Relaxed structures from a DFT study of an ordered alloy with Ge on 1 of 8 Al sites in AlN (P63mc); wurtzite structure, neutral Al7GeN8 cell of symmetry P3m1, in tension along [0001]

They can include metastable forms, forms that only their symmetry keeps from distorting, and reference structures, such as a clean host or a free molecule. Many lattices were held, and may come from another functional.

The crystal with its guest (Al7GeN8), relaxed in r2SCAN with its tensile strain held at 1% and its other strains free:
{"group": "P3m1", "cell": {"a": 6.245, "c": 5.122}, "sites": [["Al", "1a", 0, 0, 0.496], ["Al", "3d", 0.0062, 0.5031, 0.5], ["Al", "3d", 0.166, 0.3321, 0.9997], ["Ge", "1c", "2/3", "1/3", 0.9968], ["N", "1a", 0, 0, 0.8737], ["N", "1c", "2/3", "1/3", 0.4167], ["N", "3d", 0.016, 0.508, 0.8719], ["N", "3d", 0.1659, 0.3317, 0.3727]]}

The crystal with its guest (Al7GeN8), relaxed in r2SCAN with its tensile strain held at 2.5% and its other strains free:
{"group": "P3m1", "cell": {"a": 6.223, "c": 5.198}, "sites": [["Al", "1a", 0, 0, 0.5033], ["Al", "3d", 0.0058, 0.5029, 0.4991], ["Al", "3d", 0.166, 0.3319, 0.9989], ["Ge", "1c", "2/3", "1/3", 0.0053], ["N", "1a", 0, 0, 0.1274], ["N", "1c", "2/3", "1/3", 0.5774], ["N", "3d", 0.0156, 0.5078, 0.13], ["N", "3d", 0.166, 0.3319, 0.6288]]}

The crystal with its guest (Al7GeN8), relaxed in r2SCAN with its tensile strain held at 5% and its other strains free:
{"group": "P3m1", "cell": {"a": 6.194, "c": 5.325}, "sites": [["Al", "1b", "1/3", "2/3", 0.5026], ["Al", "3d", 0.0016, 0.5008, 0.9967], ["Al", "3d", 0.3387, 0.1693, 0.4982], ["Ge", "1a", 0, 0, 0.0127], ["N", "1a", 0, 0, 0.5663], ["N", "1b", "1/3", "2/3", 0.1281], ["N", "3d", 0.0011, 0.5005, 0.6305], ["N", "3d", 0.349, 0.1745, 0.1327]]}

The crystal with its guest (Al7GeN8), relaxed in r2SCAN with its tensile strain held at 7.5% and its other strains free:
{"group": "P3m1", "cell": {"a": 6.173, "c": 5.452}, "sites": [["Al", "1b", "1/3", "2/3", 0.5033], ["Al", "3d", 0.0017, 0.5009, 0.9953], ["Al", "3d", 0.3388, 0.1694, 0.4975], ["Ge", "1a", 0, 0, 0.0209], ["N", "1a", 0, 0, 0.5554], ["N", "1b", "1/3", "2/3", 0.1278], ["N", "3d", 0.0007, 0.5004, 0.6317], ["N", "3d", 0.3494, 0.1747, 0.1345]]}

The crystal with its guest (Al7GeN8), relaxed in r2SCAN with its tensile strain held at 10% and its other strains free:
{"group": "P3m1", "cell": {"a": 6.158, "c": 5.579}, "sites": [["Al", "1a", 0, 0, 0.5053], ["Al", "3d", 0.0056, 0.5028, 0.4971], ["Al", "3d", 0.1658, 0.3316, 0.9947], ["Ge", "1c", "2/3", "1/3", 0.0291], ["N", "1a", 0, 0, 0.1257], ["N", "1c", "2/3", "1/3", 0.5466], ["N", "3d", 0.0165, 0.5083, 0.1354], ["N", "3d", 0.1666, 0.3331, 0.632]]}

The crystal with its guest (Al7GeN8), relaxed in r2SCAN with its tensile strain held at 12.5% and its other strains free:
{"group": "P3m1", "cell": {"a": 6.148, "c": 5.705}, "sites": [["Al", "1c", "2/3", "1/3", 0.5098], ["Al", "3d", 0.1637, 0.3274, 0.4972], ["Al", "3d", 0.335, 0.1675, 0.9948], ["Ge", "1b", "1/3", "2/3", 0.036], ["N", "1b", "1/3", "2/3", 0.5399], ["N", "1c", "2/3", "1/3", 0.1216], ["N", "3d", 0.1583, 0.3166, 0.1354], ["N", "3d", 0.333, 0.1665, 0.6315]]}

The crystal with its guest (Al7GeN8), relaxed in r2SCAN with its tensile strain held at 14.37% and its other strains free, with forces of up to 0.10 eV/Å left:
{"group": "P3m1", "cell": {"a": 6.144, "c": 5.8}, "sites": [["Al", "1b", "1/3", "2/3", 0.5173], ["Al", "3d", 0.0015, 0.5007, 0.9955], ["Al", "3d", 0.3394, 0.1697, 0.4976], ["Ge", "1a", 0, 0, 0.0435], ["N", "1a", 0, 0, 0.5313], ["N", "1b", "1/3", "2/3", 0.1152], ["N", "3d", 0.3504, 0.1752, 0.1349], ["N", "3d", 0.5006, 0.0013, 0.6308]]}

The crystal with its guest (Al7GeN8), relaxed in r2SCAN with its tensile strain held at 14.68% and its other strains free:
{"group": "P3m1", "cell": {"a": 6.145, "c": 5.816}, "sites": [["Al", "1a", 0, 0, 0.5199], ["Al", "3d", 0.0061, 0.5031, 0.4977], ["Al", "3d", 0.166, 0.3319, 0.9956], ["Ge", "1c", "2/3", "1/3", 0.046], ["N", "1a", 0, 0, 0.1124], ["N", "1c", "2/3", "1/3", 0.5288], ["N", "3d", 0.0175, 0.5088, 0.135], ["N", "3d", 0.1675, 0.3349, 0.6307]]}

The crystal with its guest (Al7GeN8), relaxed in r2SCAN with its tensile strain held at 13.75% and its other strains free:
{"group": "P3m1", "cell": {"a": 6.146, "c": 5.769}, "sites": [["Al", "1b", "1/3", "2/3", 0.5199], ["Al", "3d", 0.0013, 0.5006, 0.995], ["Al", "3d", 0.3393, 0.1697, 0.4968], ["Ge", "1a", 0, 0, 0.0429], ["N", "1a", 0, 0, 0.5326], ["N", "1b", "1/3", "2/3", 0.1127], ["N", "3d", 0.3508, 0.1754, 0.1356], ["N", "3d", 0.5008, 0.0017, 0.6312]]}

The crystal with its guest (Al7GeN8), relaxed in r2SCAN with its tensile strain held at 14.68% and its other strains free:
{"group": "P3m1", "cell": {"a": 6.176, "c": 5.816}, "sites": [["Al", "1a", 0, 0, 0.5536], ["Al", "3d", 0.0127, 0.5063, 0.4895], ["Al", "3d", 0.1673, 0.3345, 0.9946], ["Ge", "1c", "2/3", "1/3", 0.1058], ["N", "1a", 0, 0, 0.0863], ["N", "1c", "2/3", "1/3", 0.4733], ["N", "3d", 0.0281, 0.5141, 0.1382], ["N", "3d", 0.1694, 0.3387, 0.6326]]}

The crystal with its guest (Al7GeN8), relaxed in PBEsol with its tensile strain held at 1% and its other strains free:
{"group": "P3m1", "cell": {"a": 6.261, "c": 5.122}, "sites": [["Al", "1a", 0, 0, 0.5044], ["Al", "3d", 0.0069, 0.5034, 0.4998], ["Al", "3d", 0.1659, 0.3319, 0.0006], ["Ge", "1c", "2/3", "1/3", 0.9999], ["N", "1a", 0, 0, 0.1267], ["N", "1c", "2/3", "1/3", 0.5909], ["N", "3d", 0.0134, 0.5067, 0.1265], ["N", "3d", 0.1657, 0.3314, 0.6271]]}

The crystal with its guest (Al7GeN8), relaxed in PBEsol with its tensile strain held at 2.5% and its other strains free:
{"group": "P3m1", "cell": {"a": 6.239, "c": 5.198}, "sites": [["Al", "1a", 0, 0, 0.4965], ["Al", "3d", 0.0066, 0.5033, 0.5012], ["Al", "3d", 0.1658, 0.3317, 0.0008], ["Ge", "1c", "2/3", "1/3", 0.0001], ["N", "1a", 0, 0, 0.8719], ["N", "1c", "2/3", "1/3", 0.4126], ["N", "3d", 0.0132, 0.5066, 0.8716], ["N", "3d", 0.1658, 0.3316, 0.3713]]}

The crystal with its guest (Al7GeN8), relaxed in PBEsol with its tensile strain held at 5% and its other strains free:
{"group": "P3m1", "cell": {"a": 6.207, "c": 5.325}, "sites": [["Al", "1a", 0, 0, 0.5022], ["Al", "3d", 0.0061, 0.5031, 0.4976], ["Al", "3d", 0.1658, 0.3315, 0.9971], ["Ge", "1c", "2/3", "1/3", 0.0038], ["N", "1a", 0, 0, 0.129], ["N", "1c", "2/3", "1/3", 0.5794], ["N", "3d", 0.0131, 0.5066, 0.1311], ["N", "3d", 0.1659, 0.3319, 0.6307]]}

The crystal with its guest (Al7GeN8), relaxed in PBEsol with its tensile strain held at 7.5% and its other strains free:
{"group": "P3m1", "cell": {"a": 6.184, "c": 5.451}, "sites": [["Al", "1b", "1/3", "2/3", 0.5019], ["Al", "3d", 0.0019, 0.501, 0.9952], ["Al", "3d", 0.339, 0.1695, 0.497], ["Ge", "1a", 0, 0, 0.0105], ["N", "1a", 0, 0, 0.5718], ["N", "1b", "1/3", "2/3", 0.129], ["N", "3d", 0.0011, 0.5005, 0.6316], ["N", "3d", 0.3468, 0.1734, 0.1331]]}

The crystal with its guest (Al7GeN8), relaxed in PBEsol with its tensile strain held at 10% and its other strains free:
{"group": "P3m1", "cell": {"a": 6.168, "c": 5.578}, "sites": [["Al", "1c", "2/3", "1/3", 0.5029], ["Al", "3d", 0.1639, 0.3277, 0.497], ["Al", "3d", 0.3353, 0.1677, 0.9943], ["Ge", "1b", "1/3", "2/3", 0.0194], ["N", "1b", "1/3", "2/3", 0.5605], ["N", "1c", "2/3", "1/3", 0.1276], ["N", "3d", 0.1598, 0.3195, 0.1343], ["N", "3d", 0.3339, 0.167, 0.6322]]}

The crystal with its guest (Al7GeN8), relaxed in PBEsol with its tensile strain held at 12.5% and its other strains free:
{"group": "P3m1", "cell": {"a": 6.155, "c": 5.705}, "sites": [["Al", "1a", 0, 0, 0.5062], ["Al", "3d", 0.0061, 0.503, 0.4972], ["Al", "3d", 0.1657, 0.3314, 0.994], ["Ge", "1c", "2/3", "1/3", 0.0296], ["N", "1a", 0, 0, 0.1243], ["N", "1c", "2/3", "1/3", 0.5487], ["N", "3d", 0.0147, 0.5073, 0.1348], ["N", "3d", 0.1666, 0.3333, 0.6324]]}

The crystal with its guest (Al7GeN8), relaxed in PBEsol with its tensile strain held at 15.62% and its other strains free:
{"group": "P3m1", "cell": {"a": 6.152, "c": 5.863}, "sites": [["Al", "1b", "1/3", "2/3", 0.5339], ["Al", "3d", 0.0007, 0.5004, 0.9937], ["Al", "3d", 0.34, 0.17, 0.4957], ["Ge", "1a", 0, 0, 0.0436], ["N", "1a", 0, 0, 0.5342], ["N", "1b", "1/3", "2/3", 0.1015], ["N", "3d", 0.3494, 0.1747, 0.1352], ["N", "3d", 0.5019, 0.0037, 0.6323]]}

The crystal with its guest (Al7GeN8), relaxed in PBEsol with its tensile strain held at 14.18% and its other strains free:
{"group": "P3m1", "cell": {"a": 6.15, "c": 5.79}, "sites": [["Al", "1b", "1/3", "2/3", 0.5151], ["Al", "3d", 0.0017, 0.5009, 0.994], ["Al", "3d", 0.3398, 0.1699, 0.497], ["Ge", "1a", 0, 0, 0.0367], ["N", "1a", 0, 0, 0.5415], ["N", "1b", "1/3", "2/3", 0.1172], ["N", "3d", 0.3486, 0.1743, 0.1348], ["N", "3d", 0.5005, 0.001, 0.6321]]}

The crystal with its guest (Al7GeN8), relaxed in PBEsol with its tensile strain held at 15% and its other strains free:
{"group": "P3m1", "cell": {"a": 6.15, "c": 5.832}, "sites": [["Al", "1a", 0, 0, 0.4775], ["Al", "3d", 0.0067, 0.5033, 0.5035], ["Al", "3d", 0.166, 0.332, 0.0062], ["Ge", "1c", "2/3", "1/3", 0.9586], ["N", "1a", 0, 0, 0.8893], ["N", "1c", "2/3", "1/3", 0.4634], ["N", "3d", 0.0159, 0.5079, 0.8649], ["N", "3d", 0.1677, 0.3354, 0.3677]]}

The crystal with its guest (Al7GeN8), relaxed in PBEsol with its tensile strain held at 14.61% and its other strains free:
{"group": "P3m1", "cell": {"a": 6.15, "c": 5.812}, "sites": [["Al", "1a", 0, 0, 0.5182], ["Al", "3d", 0.0066, 0.5033, 0.4968], ["Al", "3d", 0.1659, 0.3317, 0.9938], ["Ge", "1c", "2/3", "1/3", 0.0387], ["N", "1a", 0, 0, 0.1145], ["N", "1c", "2/3", "1/3", 0.5394], ["N", "3d", 0.0155, 0.5077, 0.1349], ["N", "3d", 0.1674, 0.3348, 0.6322]]}

The crystal with its guest (Al7GeN8), relaxed in RPBE with its tensile strain held at 1% and its other strains free:
{"group": "P3m1", "cell": {"a": 6.335, "c": 5.19}, "sites": [["Al", "1c", "2/3", "1/3", 0.5039], ["Al", "3d", 0.1635, 0.3269, 0.4999], ["Al", "3d", 0.3345, 0.1672, 0.0003], ["Ge", "1b", "1/3", "2/3", 0.0027], ["N", "1b", "1/3", "2/3", 0.5858], ["N", "1c", "2/3", "1/3", 0.1259], ["N", "3d", 0.1583, 0.3166, 0.1279], ["N", "3d", 0.3351, 0.1675, 0.6271]]}

The crystal with its guest (Al7GeN8), relaxed in RPBE with its tensile strain held at 2.5% and its other strains free:
{"group": "P3m1", "cell": {"a": 6.314, "c": 5.267}, "sites": [["Al", "1c", "2/3", "1/3", 0.5034], ["Al", "3d", 0.1636, 0.3273, 0.499], ["Al", "3d", 0.3347, 0.1673, 0.9991], ["Ge", "1b", "1/3", "2/3", 0.0031], ["N", "1b", "1/3", "2/3", 0.5818], ["N", "1c", "2/3", "1/3", 0.1272], ["N", "3d", 0.1585, 0.317, 0.1297], ["N", "3d", 0.3349, 0.1674, 0.6285]]}

The crystal with its guest (Al7GeN8), relaxed in RPBE with its tensile strain held at 5% and its other strains free:
{"group": "P3m1", "cell": {"a": 6.284, "c": 5.396}, "sites": [["Al", "1b", "1/3", "2/3", 0.503], ["Al", "3d", 0.0016, 0.5008, 0.9972], ["Al", "3d", 0.3389, 0.1695, 0.498], ["Ge", "1a", 0, 0, 0.0076], ["N", "1a", 0, 0, 0.5732], ["N", "1b", "1/3", "2/3", 0.128], ["N", "3d", 0.0012, 0.5006, 0.6301], ["N", "3d", 0.3493, 0.1746, 0.132]]}

The crystal with its guest (Al7GeN8), relaxed in RPBE with its tensile strain held at 7.5% and its other strains free:
{"group": "P3m1", "cell": {"a": 6.262, "c": 5.524}, "sites": [["Al", "1a", 0, 0, 0.5038], ["Al", "3d", 0.0056, 0.5028, 0.4974], ["Al", "3d", 0.1658, 0.3316, 0.9962], ["Ge", "1c", "2/3", "1/3", 0.0141], ["N", "1a", 0, 0, 0.1272], ["N", "1c", "2/3", "1/3", 0.5638], ["N", "3d", 0.0158, 0.5079, 0.1335], ["N", "3d", 0.1663, 0.3325, 0.6312]]}

The crystal with its guest (Al7GeN8), relaxed in RPBE with its tensile strain held at 10% and its other strains free:
{"group": "P3m1", "cell": {"a": 6.247, "c": 5.653}, "sites": [["Al", "1a", 0, 0, 0.5066], ["Al", "3d", 0.0055, 0.5027, 0.4974], ["Al", "3d", 0.1658, 0.3315, 0.9956], ["Ge", "1c", "2/3", "1/3", 0.0219], ["N", "1a", 0, 0, 0.1249], ["N", "1c", "2/3", "1/3", 0.5549], ["N", "3d", 0.0161, 0.508, 0.1343], ["N", "3d", 0.1665, 0.3331, 0.6312]]}

The crystal with its guest (Al7GeN8), relaxed in RPBE with its tensile strain held at 14.06% and its other strains free:
{"group": "P3m1", "cell": {"a": 6.236, "c": 5.861}, "sites": [["Al", "1a", 0, 0, 0.532], ["Al", "3d", 0.0055, 0.5027, 0.4968], ["Al", "3d", 0.1661, 0.3323, 0.9963], ["Ge", "1c", "2/3", "1/3", 0.0349], ["N", "1a", 0, 0, 0.1036], ["N", "1c", "2/3", "1/3", 0.5407], ["N", "3d", 0.0164, 0.5082, 0.1341], ["N", "3d", 0.1682, 0.3363, 0.6303]]}

The crystal with its guest (Al7GeN8), relaxed in RPBE with its tensile strain held at 13.75% and its other strains free:
{"group": "P3m1", "cell": {"a": 6.235, "c": 5.845}, "sites": [["Al", "1b", "1/3", "2/3", 0.5282], ["Al", "3d", 0.0012, 0.5006, 0.9961], ["Al", "3d", 0.3389, 0.1694, 0.4969], ["Ge", "1a", 0, 0, 0.0342], ["N", "1a", 0, 0, 0.5415], ["N", "1b", "1/3", "2/3", 0.1068], ["N", "3d", 0.3498, 0.1749, 0.1343], ["N", "3d", 0.5013, 0.0025, 0.6305]]}

The crystal with its guest (Al7GeN8), relaxed in RPBE with its tensile strain held at 12.5% and its other strains free:
{"group": "P3m1", "cell": {"a": 6.237, "c": 5.781}, "sites": [["Al", "1a", 0, 0, 0.4847], ["Al", "3d", 0.0055, 0.5028, 0.5024], ["Al", "3d", 0.1658, 0.3316, 0.0038], ["Ge", "1c", "2/3", "1/3", 0.971], ["N", "1a", 0, 0, 0.8824], ["N", "1c", "2/3", "1/3", 0.4532], ["N", "3d", 0.016, 0.508, 0.8658], ["N", "3d", 0.1671, 0.3342, 0.3695]]}

The crystal with its guest (Al7GeN8), relaxed in RPBE with its tensile strain held at 13.12% and its other strains free:
{"group": "P3m1", "cell": {"a": 6.236, "c": 5.813}, "sites": [["Al", "1c", "2/3", "1/3", 0.4799], ["Al", "3d", 0.1639, 0.3278, 0.5027], ["Al", "3d", 0.3349, 0.1674, 0.0039], ["Ge", "1b", "1/3", "2/3", 0.9692], ["N", "1b", "1/3", "2/3", 0.4549], ["N", "1c", "2/3", "1/3", 0.8866], ["N", "3d", 0.1586, 0.3172, 0.8657], ["N", "3d", 0.3319, 0.1659, 0.3695]]}
